Relaxed structures from a DFT study of the reaction O-Si(SiCl3)Cl2* + H2O → O-Si(SiCl3)Cl(OH)* + HCl (co-reactant's ligand exchange; following O-H* + Si2Cl6 → O-Si(SiCl3)Cl2* + HCl; the grafted Si is bonded to one O of the surface; SiCl3 = trichlorosilyl) on α-cristobalite SiO2(101) with 4.9 single silanols per nm²

They can include metastable forms and reference structures, such as a clean host or a free molecule. Learned potentials proposed many of the starting structures, and made any amorphous part.

A slab (Cl5H15O64Si34), relaxed in r2SCAN+rVV10 with the first 40 atoms held:
118
Lattice="12.8567 0 0 -2.0524 12.6918 0 0 0 25" pbc="T T F"
H 7.08 2.814 6
H 3.353 5.987 6
H -0.375 9.16 6
H 8.755 12.333 6
H 1.73 0.184 6.474
H 10.859 3.357 6.474
H 7.132 6.53 6.474
H 3.405 9.703 6.474
O 5.86 1.102 7.332
O 2.133 4.275 7.332
O 11.262 7.448 7.332
O 7.535 10.621 7.332
Si 6.589 2.542 7.355
Si 2.862 5.715 7.355
Si -0.866 8.888 7.355
Si 8.264 12.061 7.355
Si 2.254 0.295 7.843
O 9.267 0.518 7.774
Si 11.383 3.467 7.843
O 5.539 3.691 7.774
Si 7.656 6.64 7.843
O 1.812 6.864 7.774
Si 3.929 9.813 7.843
O 10.941 10.037 7.774
O 0 2.816 7.898
O 9.129 5.989 7.898
O 5.402 9.162 7.898
O 1.675 12.335 7.898
Si 5.232 0.017 8.345
O 2.383 1.84 8.29
Si 1.505 3.19 8.345
O 11.512 5.013 8.29
Si 10.634 6.363 8.345
O 7.785 8.186 8.29
Si 6.907 9.536 8.345
O 4.058 11.358 8.29
O 7.806 2.577 8.414
O 4.078 5.75 8.414
O 0.351 8.923 8.414
O 9.481 12.096 8.414
Si 9.108 1.723 8.848
Si 5.373 4.891 8.849
O 10.408 2.678 8.864
O 6.68 5.841 8.866
Si 1.651 8.066 8.853
O 2.953 9.022 8.863
Si 10.778 11.238 8.852
O -0.773 12.19 8.864
O 5.265 0.644 9.829
O 1.53 3.836 9.822
O 10.671 6.977 9.836
O 6.926 10.158 9.835
O 5.134 4.301 10.333
O 10.562 10.671 10.349
O 8.934 1.16 10.352
O 1.465 7.509 10.356
O 0.13 2.145 11.242
O 1.759 11.667 11.249
Si 4.604 0.385 11.272
Si 0.889 3.577 11.275
O 9.205 5.355 11.293
Si 10.035 6.747 11.298
O 5.54 8.473 11.299
Si 6.299 9.899 11.297
O 3.588 1.586 11.616
O -0.144 4.762 11.635
O 9.036 7.973 11.621
O 5.268 11.101 11.637
Si 9.436 1.373 11.875
Si 5.663 4.474 11.851
Si 1.965 7.688 11.887
Si 11.083 10.857 11.871
O 7.133 3.819 11.982
O -0.306 10.208 12.032
O 10.902 0.752 12.112
O 3.436 7.06 12.083
O 9.527 2.929 12.294
O 5.809 6.029 12.252
O 2.079 9.249 12.309
O -1.63 12.418 12.265
O 5.776 0.391 12.39
Si 12.452 1.109 12.373
O 2.064 3.594 12.385
Si 8.637 4.277 12.352
O 11.191 6.731 12.423
Si 4.978 7.41 12.396
O 7.472 9.944 12.409
Si 1.221 10.612 12.356
Si 5.072 12.269 12.727
O 8.382 0.581 12.815
Si 3.364 2.714 12.759
O 4.653 3.689 12.842
Si -0.327 5.888 12.795
O 0.919 6.915 12.836
Si 8.793 9.084 12.774
O 10.055 10.093 12.857
O -0.223 1.792 13.842
O 8.747 4.999 13.809
O 1.386 11.36 13.797
O 5.111 8.02 13.89
H 0.68 1.842 14.182
O 3.016 1.992 14.176
H 5.995 8.191 14.234
O 8.474 8.358 14.192
O 4.896 11.593 14.192
H 3.363 1.102 14.312
H 12.154 4.277 14.291
O -0.455 5.205 14.252
H 8.856 7.485 14.334
H 1.761 10.868 14.532
H 8.475 4.48 14.572
Cl 6.746 2.536 15.326
Cl 9.899 1.569 15.695
Si 5.216 11.744 15.757
Si 7.986 1.212 16.291
Cl 6.627 10.397 16.319
Cl 3.475 11.387 16.773
Cl 7.844 1.517 18.296

A slab (Cl5H15O64Si34), relaxed in r2SCAN+rVV10 with the first 40 atoms held:
118
Lattice="12.8567 0 0 -2.0524 12.6918 0 0 0 25" pbc="T T F"
H 7.08 2.814 6
H 3.353 5.987 6
H -0.375 9.16 6
H 8.755 12.333 6
H 1.73 0.184 6.474
H 10.859 3.357 6.474
H 7.132 6.53 6.474
H 3.405 9.703 6.474
O 5.86 1.102 7.332
O 2.133 4.275 7.332
O 11.262 7.448 7.332
O 7.535 10.621 7.332
Si 6.589 2.542 7.355
Si 2.862 5.715 7.355
Si -0.866 8.888 7.355
Si 8.264 12.061 7.355
Si 2.254 0.295 7.843
O 9.267 0.518 7.774
Si 11.383 3.467 7.843
O 5.539 3.691 7.774
Si 7.656 6.64 7.843
O 1.812 6.864 7.774
Si 3.929 9.813 7.843
O 10.941 10.037 7.774
O 0 2.816 7.898
O 9.129 5.989 7.898
O 5.402 9.162 7.898
O 1.675 12.335 7.898
Si 5.232 0.017 8.345
O 2.383 1.84 8.29
Si 1.505 3.19 8.345
O 11.512 5.013 8.29
Si 10.634 6.363 8.345
O 7.785 8.186 8.29
Si 6.907 9.536 8.345
O 4.058 11.358 8.29
O 7.806 2.577 8.414
O 4.078 5.75 8.414
O 0.351 8.923 8.414
O 9.481 12.096 8.414
Si 10.775 11.238 8.849
Si 9.107 1.72 8.852
O 10.408 2.676 8.863
Si 5.379 4.894 8.853
O 6.681 5.849 8.863
Si 1.65 8.064 8.852
O 2.951 9.022 8.864
O -0.772 12.186 8.867
O 5.233 0.623 9.845
O 1.532 3.828 9.824
O 10.668 7.01 9.82
O 6.941 10.181 9.819
O 1.462 7.485 10.35
O 10.533 10.664 10.339
O 8.919 1.155 10.352
O 5.198 4.331 10.357
O 0.118 2.125 11.231
O 9.228 5.326 11.219
O 5.463 8.526 11.216
Si 4.611 0.415 11.32
Si 0.871 3.559 11.266
Si 10.002 6.748 11.26
Si 6.263 9.936 11.256
O 1.741 11.703 11.343
O -0.17 4.746 11.606
O 8.973 7.943 11.599
O 5.257 11.15 11.587
O 3.618 1.639 11.665
Si 9.411 1.357 11.884
Si 5.689 4.556 11.885
Si 1.935 7.672 11.887
Si 11.033 10.838 11.866
O -0.354 10.184 12.02
O 10.885 0.739 12.101
O 7.157 3.936 12.128
O 3.417 7.087 12.125
O 9.534 2.921 12.271
O 5.811 6.124 12.256
O 2.028 9.238 12.282
O -1.664 12.393 12.274
O 5.786 0.415 12.428
Si 12.431 1.095 12.368
O 2.031 3.598 12.39
Si 8.706 4.302 12.369
O 11.164 6.762 12.386
Si 4.958 7.49 12.363
O 7.42 9.93 12.386
Si 1.165 10.593 12.357
Si -0.385 5.879 12.745
O 8.367 0.58 12.835
Si 3.373 2.789 12.784
O 4.64 3.791 12.848
O 0.899 6.859 12.825
Si 8.732 9.059 12.75
O 10.006 10.055 12.839
Si 5.065 12.246 12.771
O -0.216 1.794 13.825
O 8.928 5.009 13.822
O 5.164 8.197 13.819
O 1.281 11.212 13.862
H 0.642 1.654 14.246
O 3.029 2.154 14.237
H 9.826 4.955 14.177
O -0.738 5.169 14.168
H 6.063 8.169 14.174
O 8.38 8.327 14.161
H 4.94 10.545 14.222
O 4.872 11.506 14.195
H -0.368 4.294 14.327
H 8.713 7.431 14.289
H 3.728 1.75 14.764
Si 0.798 10.94 15.375
Cl 0.432 8.956 15.658
Cl -0.918 11.987 15.737
Cl 5.232 0.772 16.353
Si 2.411 11.642 16.909
Cl 3.909 10.282 17.079
Cl 1.522 11.862 18.726

A slab (Cl5H15O64Si34), relaxed in r2SCAN+rVV10 with the first 40 atoms held:
118
Lattice="12.8567 0 0 -2.0524 12.6918 0 0 0 25" pbc="T T F"
H 7.08 2.814 6
H 3.353 5.987 6
H -0.375 9.16 6
H 8.755 12.333 6
H 1.73 0.184 6.474
H 10.859 3.357 6.474
H 7.132 6.53 6.474
H 3.405 9.703 6.474
O 5.86 1.102 7.332
O 2.133 4.275 7.332
O 11.262 7.448 7.332
O 7.535 10.621 7.332
Si 6.589 2.542 7.355
Si 2.862 5.715 7.355
Si -0.866 8.888 7.355
Si 8.264 12.061 7.355
Si 2.254 0.294 7.843
O 9.266 0.518 7.774
Si 11.383 3.467 7.843
O 5.539 3.691 7.774
Si 7.656 6.64 7.843
O 1.812 6.864 7.774
Si 3.929 9.813 7.843
O 10.942 10.037 7.774
O 0 2.816 7.898
O 9.129 5.989 7.898
O 5.402 9.162 7.898
O 1.675 12.335 7.898
Si 5.232 0.017 8.345
O 2.383 1.84 8.29
Si 1.505 3.19 8.345
O 11.512 5.013 8.29
Si 10.634 6.363 8.345
O 7.785 8.186 8.29
Si 6.907 9.536 8.345
O 4.058 11.358 8.29
O 7.806 2.577 8.414
O 4.078 5.75 8.414
O 0.351 8.923 8.414
O 9.48 12.096 8.414
Si 9.109 1.722 8.848
O 10.409 2.678 8.863
Si 5.378 4.892 8.853
O 6.679 5.848 8.863
Si 1.649 8.066 8.855
O 2.953 9.02 8.865
Si 10.777 11.237 8.852
O -0.774 12.19 8.865
O 5.246 0.637 9.835
O 1.531 3.833 9.823
O 10.666 7.015 9.817
O 6.915 10.16 9.834
O 5.19 4.309 10.349
O 10.553 10.665 10.344
O 8.945 1.154 10.35
O 1.447 7.505 10.356
O 0.11 2.152 11.247
O 9.182 5.368 11.215
Si 4.581 0.403 11.283
Si 0.87 3.582 11.268
Si 9.984 6.774 11.253
O 5.464 8.533 11.306
Si 6.266 9.936 11.291
O 1.727 11.689 11.282
O 3.581 1.625 11.616
O -0.162 4.776 11.604
O 8.975 7.987 11.584
O 5.266 11.167 11.613
Si 9.435 1.4 11.874
Si 5.674 4.53 11.88
Si 1.926 7.685 11.894
Si 11.057 10.851 11.871
O -0.333 10.207 12.047
O 7.148 3.92 12.121
O 3.395 7.063 12.107
O 10.891 0.77 12.151
O 9.55 2.966 12.235
O 5.785 6.095 12.245
O 2.038 9.245 12.312
O -1.654 12.413 12.257
O 5.75 0.419 12.403
Si 12.448 1.113 12.385
O 2.033 3.616 12.394
Si 8.688 4.325 12.359
O 11.141 6.771 12.384
Si 4.931 7.458 12.405
O 7.435 9.961 12.408
Si 1.192 10.617 12.376
Si -0.401 5.903 12.746
Si 5.061 12.314 12.726
O 8.357 0.644 12.813
Si 3.354 2.756 12.756
O 4.63 3.744 12.837
O 0.875 6.892 12.836
Si 8.75 9.084 12.758
O 10.019 10.084 12.844
O -0.167 1.784 13.85
O 8.908 5.02 13.818
O 1.359 11.338 13.828
O 5.057 8.064 13.9
H 0.743 1.748 14.18
O 2.998 2.053 14.181
H 9.804 4.954 14.178
O -0.768 5.19 14.164
H 8.704 7.41 14.246
H 5.938 8.245 14.248
O 8.438 8.334 14.164
O 4.906 11.613 14.18
H 3.471 1.248 14.417
H -0.353 4.344 14.365
H 1.758 10.843 14.547
Cl 6.638 2.497 15.316
Cl 9.842 1.644 15.679
Si 5.231 11.761 15.747
Si 7.935 1.249 16.278
Cl 6.662 10.423 16.286
Cl 3.497 11.356 16.763
Cl 7.801 1.543 18.287

A slab (Cl5H15O64Si34), relaxed in r2SCAN+rVV10 with the first 40 atoms held:
118
Lattice="12.8567 0 0 -2.0524 12.6918 0 0 0 25" pbc="T T F"
H 7.08 2.814 6
H 3.353 5.987 6
H -0.375 9.16 6
H 8.755 12.333 6
H 1.73 0.184 6.474
H 10.859 3.357 6.474
H 7.132 6.53 6.474
H 3.405 9.703 6.474
O 5.86 1.102 7.332
O 2.133 4.275 7.332
O 11.262 7.448 7.332
O 7.535 10.621 7.332
Si 6.589 2.542 7.355
Si 2.862 5.715 7.355
Si -0.866 8.888 7.355
Si 8.264 12.061 7.355
Si 2.254 0.295 7.843
O 9.267 0.518 7.774
Si 11.383 3.467 7.843
O 5.539 3.691 7.774
Si 7.656 6.64 7.843
O 1.812 6.864 7.774
Si 3.929 9.813 7.843
O 10.941 10.037 7.774
O 0 2.816 7.898
O 9.129 5.989 7.898
O 5.402 9.162 7.898
O 1.675 12.335 7.898
Si 5.232 0.017 8.345
O 2.383 1.84 8.29
Si 1.505 3.19 8.345
O 11.512 5.013 8.29
Si 10.634 6.363 8.345
O 7.785 8.186 8.29
Si 6.907 9.536 8.345
O 4.058 11.358 8.29
O 7.806 2.577 8.414
O 4.078 5.75 8.414
O 0.351 8.923 8.414
O 9.481 12.096 8.414
Si 9.109 1.723 8.847
O 10.409 2.679 8.863
Si 5.377 4.892 8.853
O 6.679 5.847 8.863
Si 1.649 8.065 8.855
O 2.952 9.02 8.864
Si 10.777 11.237 8.851
O -0.774 12.19 8.864
O 5.246 0.637 9.834
O 1.532 3.833 9.823
O 10.665 7.012 9.819
O 6.917 10.158 9.835
O 8.944 1.155 10.35
O 5.189 4.309 10.349
O 10.555 10.666 10.345
O 1.444 7.504 10.356
O 0.113 2.149 11.244
O 9.183 5.364 11.216
Si 4.582 0.4 11.282
Si 0.872 3.58 11.268
Si 9.985 6.771 11.255
O 5.467 8.527 11.306
Si 6.267 9.931 11.292
O 1.73 11.684 11.281
O 3.579 1.619 11.617
O -0.164 4.771 11.604
O 8.977 7.984 11.586
O 5.266 11.162 11.613
Si 9.435 1.397 11.874
Si 5.673 4.526 11.881
Si 1.925 7.681 11.894
Si 11.059 10.851 11.872
O -0.331 10.206 12.048
O 10.892 0.769 12.146
O 7.147 3.916 12.118
O 3.395 7.058 12.101
O 9.55 2.963 12.24
O 5.784 6.091 12.25
O 2.038 9.24 12.315
O -1.652 12.413 12.261
O 5.752 0.417 12.401
Si 12.449 1.112 12.384
O 2.034 3.614 12.394
Si 8.686 4.322 12.36
O 11.142 6.766 12.386
Si 4.929 7.454 12.405
O 7.435 9.957 12.41
Si 1.194 10.614 12.377
Si -0.4 5.897 12.747
Si 5.062 12.31 12.725
O 8.359 0.638 12.813
Si 3.353 2.751 12.756
O 4.631 3.737 12.838
O 0.876 6.887 12.837
Si 8.752 9.081 12.76
O 10.02 10.083 12.844
O -0.17 1.789 13.847
O 8.902 5.017 13.819
O 1.363 11.338 13.826
O 5.047 8.062 13.899
H 0.738 1.751 14.181
O 2.997 2.045 14.18
H 9.793 4.94 14.189
O -0.759 5.18 14.165
O 8.444 8.333 14.167
O 4.904 11.608 14.178
H -0.359 4.323 14.347
H 8.712 7.411 14.252
H 5.925 8.247 14.253
H 3.457 1.228 14.403
H 1.758 10.842 14.549
Cl 6.629 2.487 15.33
Cl 9.832 1.632 15.691
Si 5.223 11.748 15.747
Si 7.925 1.235 16.289
Cl 6.654 10.408 16.283
Cl 3.486 11.333 16.754
Cl 7.79 1.52 18.299

A slab (Cl5H17O65Si34), relaxed in r2SCAN+rVV10 with the first 40 atoms held:
121
Lattice="12.8567 0 0 -2.0524 12.6918 0 0 0 25" pbc="T T F"
H 7.08 2.814 6
H 3.353 5.987 6
H -0.375 9.16 6
H 8.755 12.333 6
H 1.73 0.184 6.474
H 10.859 3.357 6.474
H 7.132 6.53 6.474
H 3.405 9.703 6.474
O 5.86 1.102 7.332
O 2.133 4.275 7.332
O 11.262 7.448 7.332
O 7.535 10.621 7.332
Si 6.589 2.542 7.355
Si 2.862 5.715 7.355
Si -0.866 8.888 7.355
Si 8.264 12.061 7.355
Si 2.254 0.295 7.843
O 9.267 0.518 7.774
Si 11.383 3.467 7.843
O 5.539 3.691 7.774
Si 7.656 6.64 7.843
O 1.812 6.864 7.774
Si 3.929 9.813 7.843
O 10.941 10.037 7.774
O 0 2.816 7.898
O 9.129 5.989 7.898
O 5.402 9.162 7.898
O 1.675 12.335 7.898
Si 5.232 0.017 8.345
O 2.383 1.84 8.29
Si 1.505 3.19 8.345
O 11.512 5.013 8.29
Si 10.634 6.363 8.345
O 7.785 8.186 8.29
Si 6.907 9.536 8.345
O 4.058 11.358 8.29
O 7.806 2.577 8.414
O 4.078 5.75 8.414
O 0.351 8.923 8.414
O 9.481 12.096 8.414
Si 9.109 1.722 8.845
O 10.408 2.678 8.863
Si 5.378 4.892 8.856
O 6.679 5.849 8.863
Si 1.646 8.064 8.851
O 2.954 9.015 8.866
Si 10.778 11.238 8.853
O -0.773 12.19 8.864
O 5.266 0.628 9.839
O 1.544 3.837 9.82
O 10.664 7.017 9.816
O 6.908 10.154 9.838
O 8.937 1.145 10.342
O 1.418 7.479 10.339
O 10.553 10.678 10.35
O 5.198 4.325 10.361
O 0.145 2.121 11.214
O 9.175 5.362 11.198
Si 4.607 0.38 11.289
Si 0.888 3.56 11.262
Si 9.985 6.764 11.251
O 5.481 8.513 11.321
Si 6.276 9.923 11.301
O 1.757 11.667 11.276
O 3.601 1.599 11.616
O -0.163 4.737 11.605
O 8.977 7.972 11.6
O 5.269 11.14 11.65
Si 9.445 1.396 11.858
Si 5.671 4.521 11.9
Si 1.905 7.66 11.871
Si 11.075 10.848 11.875
O -0.315 10.206 12.026
O 10.907 0.775 12.114
O 7.149 3.922 12.142
O 3.378 7.026 12.051
O 9.554 2.964 12.212
O 5.77 6.085 12.297
O 2.047 9.217 12.271
O -1.649 12.405 12.292
O 5.773 0.402 12.419
Si 12.461 1.112 12.37
O 2.048 3.591 12.389
Si 8.694 4.323 12.35
O 11.143 6.742 12.379
Si 4.896 7.437 12.385
O 7.449 9.953 12.411
Si 1.214 10.601 12.379
Si -0.402 5.868 12.742
Si 5.086 12.305 12.75
O 8.385 0.633 12.812
Si 3.362 2.721 12.759
O 4.633 3.717 12.846
O 0.871 6.861 12.827
Si 8.764 9.078 12.768
O 10.042 10.066 12.844
O -0.169 1.836 13.814
O 8.939 5.014 13.807
O 1.41 11.271 13.836
O 4.929 8.075 13.888
H 9.853 4.992 14.127
H 0.727 1.773 14.174
O 3.007 1.999 14.175
O -0.771 5.145 14.155
O 8.441 8.351 14.183
O 4.979 11.626 14.224
H -0.432 4.253 14.296
H 8.72 7.435 14.291
H 5.787 8.298 14.268
H 3.406 1.139 14.352
H 1.842 10.671 14.489
H 3.41 8.978 14.784
O 2.651 9.36 15.257
Cl 8.804 11.965 15.276
Cl 9.305 2.22 15.625
Si 5.321 11.819 15.782
Si 9.358 0.274 16.22
H 2.913 9.369 16.181
Cl 5.62 9.971 16.622
Cl 5.797 0.033 16.709
Cl 9.67 0.22 18.233

A slab (Cl5H17O65Si34), relaxed in r2SCAN+rVV10 with the first 40 atoms held:
121
Lattice="12.8567 0 0 -2.0524 12.6918 0 0 0 25" pbc="T T F"
H 7.08 2.814 6
H 3.353 5.987 6
H -0.375 9.16 6
H 8.755 12.333 6
H 1.73 0.184 6.474
H 10.859 3.357 6.474
H 7.132 6.53 6.474
H 3.405 9.703 6.474
O 5.86 1.102 7.332
O 2.133 4.275 7.332
O 11.262 7.448 7.332
O 7.535 10.621 7.332
Si 6.589 2.542 7.355
Si 2.862 5.715 7.355
Si -0.866 8.888 7.355
Si 8.264 12.061 7.355
Si 2.254 0.295 7.843
O 9.267 0.518 7.774
Si 11.383 3.467 7.843
O 5.539 3.691 7.774
Si 7.656 6.64 7.843
O 1.812 6.864 7.774
Si 3.929 9.813 7.843
O 10.941 10.037 7.774
O 0 2.816 7.898
O 9.129 5.989 7.898
O 5.402 9.162 7.898
O 1.675 12.335 7.898
Si 5.232 0.017 8.345
O 2.383 1.84 8.29
Si 1.505 3.19 8.345
O 11.512 5.013 8.29
Si 10.634 6.363 8.345
O 7.785 8.186 8.29
Si 6.907 9.536 8.345
O 4.058 11.358 8.29
O 7.806 2.577 8.414
O 4.078 5.75 8.414
O 0.351 8.923 8.414
O 9.481 12.096 8.414
Si 9.11 1.722 8.848
Si 1.648 8.062 8.85
O 10.408 2.679 8.862
Si 5.378 4.892 8.851
O 6.679 5.849 8.863
O 2.952 9.018 8.865
Si 10.777 11.236 8.853
O -0.775 12.19 8.864
O 5.25 0.634 9.836
O 1.537 3.83 9.825
O 10.674 7.024 9.813
O 6.894 10.173 9.833
O 5.193 4.316 10.35
O 1.449 7.45 10.331
O 10.552 10.663 10.345
O 8.949 1.155 10.351
O 0.13 2.142 11.249
O 9.203 5.36 11.188
Si 9.997 6.77 11.248
Si 4.585 0.41 11.289
Si 0.885 3.574 11.273
O 5.469 8.537 11.307
Si 6.267 9.947 11.3
O 1.72 11.707 11.294
O 3.596 1.643 11.616
O -0.153 4.765 11.611
O 8.978 7.972 11.589
O 5.262 11.155 11.681
Si 9.446 1.401 11.873
Si 5.689 4.53 11.877
Si 1.929 7.669 11.86
Si 11.074 10.838 11.869
O -0.318 10.194 12.029
O 10.902 0.769 12.143
O 7.166 3.927 12.106
O 3.4 7.041 12.098
O 9.567 2.968 12.235
O 5.804 6.098 12.247
O 2.069 9.236 12.197
Si 8.708 4.329 12.343
O -1.647 12.4 12.262
O 5.757 0.436 12.409
Si 12.461 1.102 12.384
O 2.047 3.617 12.401
O 11.153 6.765 12.379
Si 4.931 7.446 12.377
O 7.45 9.962 12.398
Si 1.212 10.598 12.371
Si -0.388 5.9 12.744
O 8.365 0.655 12.816
Si 3.372 2.763 12.765
O 4.648 3.755 12.843
O 0.885 6.896 12.828
Si 8.758 9.078 12.754
O 10.037 10.064 12.843
Si 5.061 12.334 12.765
O -0.151 1.777 13.847
O 8.935 5.05 13.789
O 5.048 8.059 13.889
O 1.416 11.196 13.854
H 0.752 1.72 14.188
O 3.025 2.069 14.194
H 9.823 4.964 14.163
O -0.741 5.194 14.169
H 5.935 8.248 14.224
O 8.406 8.339 14.159
O 4.908 11.693 14.25
H -0.354 4.33 14.346
H 8.709 7.43 14.27
H 3.557 1.324 14.494
H 1.93 10.613 14.454
H 3.677 8.951 14.76
O 2.975 9.431 15.234
Cl 6.905 2.819 15.302
Cl 9.983 1.567 15.607
Si 4.963 12.066 15.817
H 2.676 8.84 15.929
Si 8.055 1.419 16.246
Cl 3.083 12.381 16.564
Cl 5.887 10.552 16.814
Cl 8.014 1.758 18.255

A slab (Cl5H17O65Si34), relaxed in r2SCAN+rVV10 with the first 40 atoms held:
121
Lattice="12.8567 0 0 -2.0524 12.6918 0 0 0 25" pbc="T T F"
H 7.08 2.814 6
H 3.353 5.987 6
H -0.375 9.16 6
H 8.755 12.333 6
H 1.73 0.184 6.474
H 10.859 3.357 6.474
H 7.132 6.53 6.474
H 3.405 9.703 6.474
O 5.86 1.102 7.332
O 2.133 4.275 7.332
O 11.262 7.448 7.332
O 7.535 10.621 7.332
Si 6.589 2.542 7.355
Si 2.862 5.715 7.355
Si -0.866 8.888 7.355
Si 8.264 12.061 7.355
Si 2.254 0.295 7.843
O 9.267 0.518 7.774
Si 11.383 3.467 7.843
O 5.539 3.691 7.774
Si 7.656 6.64 7.843
O 1.812 6.864 7.774
Si 3.929 9.813 7.843
O 10.941 10.037 7.774
O 0 2.816 7.898
O 9.129 5.989 7.898
O 5.402 9.162 7.898
O 1.675 12.335 7.898
Si 5.232 0.017 8.345
O 2.383 1.84 8.29
Si 1.505 3.19 8.345
O 11.512 5.013 8.29
Si 10.634 6.363 8.345
O 7.785 8.186 8.29
Si 6.907 9.536 8.345
O 4.058 11.358 8.29
O 7.806 2.577 8.414
O 4.078 5.75 8.414
O 0.351 8.923 8.414
O 9.481 12.096 8.414
Si 9.111 1.724 8.842
Si 1.647 8.062 8.847
O 10.408 2.682 8.862
Si 5.378 4.893 8.854
O 6.679 5.849 8.862
O 2.952 9.016 8.866
Si 10.777 11.237 8.853
O -0.775 12.191 8.863
O 5.246 0.623 9.847
O 1.535 3.835 9.822
O 10.662 7.02 9.817
O 6.917 10.159 9.834
O 8.955 1.15 10.34
O 1.429 7.444 10.323
O 10.555 10.665 10.345
O 5.203 4.325 10.357
O 9.178 5.393 11.227
Si 4.59 0.412 11.308
O 0.116 2.164 11.254
Si 0.882 3.59 11.27
Si 9.99 6.793 11.26
O 5.462 8.556 11.327
Si 6.272 9.956 11.294
O 1.698 11.726 11.318
O 3.623 1.662 11.642
O -0.147 4.791 11.605
O 8.989 8.007 11.604
O 5.278 11.189 11.613
Si 1.926 7.674 11.843
Si 9.451 1.413 11.857
Si 5.689 4.549 11.888
Si 11.076 10.855 11.869
O -0.324 10.194 12.039
O 10.901 0.773 12.139
O 7.159 3.931 12.136
O 3.392 7.034 12.063
O 9.576 2.983 12.202
O 2.068 9.242 12.17
O -1.635 12.42 12.245
O 5.806 6.119 12.252
O 5.754 0.399 12.44
Si 12.459 1.112 12.384
O 2.043 3.63 12.394
Si 8.703 4.331 12.359
O 11.152 6.78 12.387
Si 4.912 7.456 12.382
O 7.44 9.983 12.409
Si 1.207 10.599 12.38
Si -0.385 5.918 12.744
Si 5.089 12.329 12.739
O 8.356 0.691 12.794
Si 3.372 2.789 12.778
O 0.887 6.92 12.837
Si 8.757 9.114 12.768
O 4.641 3.789 12.856
O 10.03 10.106 12.852
O 8.927 4.994 13.832
O -0.166 1.775 13.854
O 4.959 8.056 13.9
O 1.422 11.159 13.874
H 0.735 1.717 14.202
O 3 2.127 14.213
H 9.826 4.939 14.183
O -0.726 5.21 14.171
O 8.414 8.391 14.181
O 5.035 11.617 14.203
H 8.758 7.504 14.332
H 5.822 8.25 14.285
H -0.326 4.353 14.35
H 1.832 10.506 14.487
H 3.592 1.485 14.62
H 3.417 8.851 14.851
H 2.036 8.356 15.295
O 2.59 9.141 15.27
Cl 6.703 2.501 15.429
Cl 7.664 12.277 15.574
Si 5.681 11.824 15.671
Cl 4.577 0.335 16.746
Si 6.551 0.877 16.655
Cl 5.46 10.102 16.73
Cl 7.209 1.348 18.518

A slab (Cl5H17O65Si34), relaxed in r2SCAN+rVV10 with the first 40 atoms held:
121
Lattice="12.8567 0 0 -2.0524 12.6918 0 0 0 25" pbc="T T F"
H 7.08 2.814 6
H 3.353 5.987 6
H -0.375 9.16 6
H 8.755 12.333 6
H 1.73 0.184 6.474
H 10.859 3.357 6.474
H 7.132 6.53 6.474
H 3.405 9.703 6.474
O 5.86 1.102 7.332
O 2.133 4.275 7.332
O 11.262 7.448 7.332
O 7.535 10.621 7.332
Si 6.589 2.542 7.355
Si 2.862 5.715 7.355
Si -0.866 8.888 7.355
Si 8.264 12.061 7.355
Si 2.254 0.294 7.843
O 9.266 0.518 7.774
Si 11.383 3.467 7.843
O 5.539 3.691 7.774
Si 7.656 6.64 7.843
O 1.812 6.864 7.774
Si 3.929 9.813 7.843
O 10.942 10.037 7.774
O 0 2.816 7.898
O 9.129 5.989 7.898
O 5.402 9.162 7.898
O 1.675 12.335 7.898
Si 5.232 0.017 8.345
O 2.383 1.84 8.29
Si 1.505 3.19 8.345
O 11.512 5.013 8.29
Si 10.634 6.363 8.345
O 7.785 8.186 8.29
Si 6.907 9.536 8.345
O 4.058 11.358 8.29
O 7.806 2.577 8.414
O 4.078 5.75 8.414
O 0.351 8.923 8.414
O 9.48 12.096 8.414
Si 9.11 1.722 8.848
O 10.409 2.679 8.863
Si 5.378 4.893 8.853
O 6.679 5.85 8.863
Si 1.649 8.063 8.851
O 2.952 9.019 8.865
Si 10.777 11.236 8.853
O -0.775 12.191 8.864
O 5.251 0.636 9.835
O 1.534 3.831 9.825
O 10.668 7.024 9.813
O 6.897 10.173 9.832
O 1.451 7.457 10.335
O 10.553 10.661 10.344
O 8.949 1.154 10.351
O 5.196 4.318 10.353
O 9.192 5.367 11.194
Si 9.989 6.776 11.248
Si 4.581 0.415 11.284
O 0.121 2.151 11.251
Si 0.879 3.582 11.273
O 5.466 8.541 11.308
Si 6.263 9.95 11.296
O 1.713 11.714 11.291
O 3.594 1.651 11.606
O -0.156 4.775 11.61
O 8.973 7.981 11.588
O 5.258 11.163 11.664
Si 9.443 1.403 11.873
Si 5.685 4.534 11.882
Si 1.927 7.677 11.867
Si 11.071 10.842 11.869
O -0.321 10.199 12.037
O 10.898 0.772 12.149
O 7.161 3.932 12.121
O 3.396 7.05 12.108
O 9.561 2.971 12.23
O 2.067 9.246 12.201
Si 8.704 4.333 12.349
O 5.798 6.103 12.251
O -1.649 12.406 12.254
O 5.751 0.441 12.406
Si 12.458 1.106 12.385
O 2.041 3.622 12.401
O 11.144 6.772 12.379
Si 4.928 7.453 12.383
O 7.443 9.971 12.398
Si 1.209 10.606 12.372
Si -0.394 5.91 12.744
O 8.361 0.657 12.815
Si 3.366 2.765 12.76
O 4.642 3.758 12.845
O 0.878 6.904 12.827
Si 8.752 9.088 12.753
O 10.031 10.073 12.843
Si 5.056 12.337 12.752
O 8.94 5.043 13.798
O -0.151 1.772 13.851
O 5.054 8.072 13.891
O 1.421 11.216 13.85
H 0.757 1.725 14.182
O 3.018 2.056 14.183
H 9.839 4.978 14.151
O -0.759 5.205 14.167
H 5.943 8.269 14.215
O 8.397 8.352 14.159
O 4.904 11.684 14.233
H 8.713 7.449 14.28
H 3.523 1.28 14.45
H -0.341 4.362 14.371
H 1.901 10.617 14.462
H 3.616 8.902 14.762
O 2.828 9.293 15.179
Cl 6.947 2.768 15.335
Cl 10.011 1.481 15.629
Si 4.974 12.019 15.804
H 2.912 9.114 16.118
Si 8.084 1.354 16.268
Cl 3.096 12.3 16.574
Cl 5.865 10.448 16.75
Cl 8.041 1.669 18.28
